Relaxed structures: Fm-3m Au(110) on Fm-3m RbI(110)

3 cells of Au(110) on 1 of RbI(110), with [1-1-2] along [1-10]; the film is strained by +2.7% and +2.7% in the plane and −2.9% along its normal. The learned potential PET-MAD placed the film on the substrate, for up to three pairs of terminations. DFT then relaxed up to 6 Å on each side of the interface, with the rest of the substrate held and the rest of the film rigid, and the same atoms of each slab alone.

The interface (24 Au, 7 I and 7 Rb atoms), relaxed in r2SCAN+rVV10:
38
Lattice="5.1726 0 0 0 7.3152 0 0 0 40.96" pbc="T T F"
Rb 0.002 0 6.746
I 0.001 3.662 6.67
I 2.585 0.004 9.186
Rb 2.589 3.661 9.196
Rb 0 0 11.817
I 0 3.658 11.817
I 2.586 0 14.403
Rb 2.586 3.658 14.403
Rb 0 0 16.99
I 0 3.658 16.99
Rb 2.594 3.64 19.578
I 2.588 7.298 19.551
I 0.016 3.623 22.128
Rb 0.004 7.278 22.125
Au 4.261 2.364 24.622
Au 1.006 4.92 24.623
Au 2.621 7.301 24.642
Au 1.72 2.423 25.843
Au 3.545 4.862 25.84
Au 0.037 7.298 25.846
Au 4.349 2.415 27.36
Au 0.903 4.854 27.361
Au 2.625 7.293 27.418
Au 1.759 2.428 28.717
Au 3.49 4.838 28.715
Au 0.039 7.291 28.721
Au 4.347 2.411 30.176
Au 0.898 4.849 30.176
Au 2.623 7.288 30.176
Au 1.76 2.41 31.519
Au 3.484 4.848 31.519
Au 0.036 7.287 31.519
Au 4.348 2.404 33.121
Au 0.899 4.842 33.121
Au 2.624 7.28 33.121
Au 1.763 2.403 34.263
Au 3.487 4.842 34.263
Au 0.039 7.28 34.263

The slab of Fm-3m RbI(110) alone (7 I and 7 Rb atoms), relaxed in r2SCAN+rVV10:
14
Lattice="5.1726 0 0 0 7.3152 0 0 0 28.8" pbc="T T F"
Rb 0.002 0 6.741
I 0.001 3.662 6.666
I 2.585 0.004 9.181
Rb 2.589 3.661 9.192
Rb 0 0 11.813
I 0 3.658 11.813
I 2.586 0 14.399
Rb 2.586 3.658 14.399
Rb 0 0 16.985
I 0 3.658 16.985
Rb 2.586 3.648 19.612
I 2.589 7.305 19.609
I 0 3.65 22.134
Rb 0.005 7.299 22.057

The strained slab of Fm-3m Au(110) alone (24 Au atoms), relaxed in r2SCAN+rVV10:
24
Lattice="5.1726 0 0 0 7.3152 0 0 0 23.04" pbc="T T F"
Au 4.353 2.405 6.725
Au 0.905 4.843 6.725
Au 2.629 7.282 6.725
Au 1.767 2.405 7.876
Au 3.491 4.844 7.876
Au 0.042 7.282 7.876
Au 4.351 2.406 9.467
Au 0.902 4.845 9.467
Au 2.627 7.283 9.467
Au 1.764 2.407 10.774
Au 3.488 4.845 10.774
Au 0.04 7.284 10.774
Au 4.349 2.407 12.248
Au 0.901 4.846 12.248
Au 2.625 7.284 12.248
Au 1.763 2.406 13.591
Au 3.487 4.844 13.591
Au 0.039 7.283 13.591
Au 4.35 2.4 15.192
Au 0.902 4.838 15.192
Au 2.626 7.277 15.192
Au 1.765 2.4 16.335
Au 3.49 4.838 16.335
Au 0.041 7.276 16.335
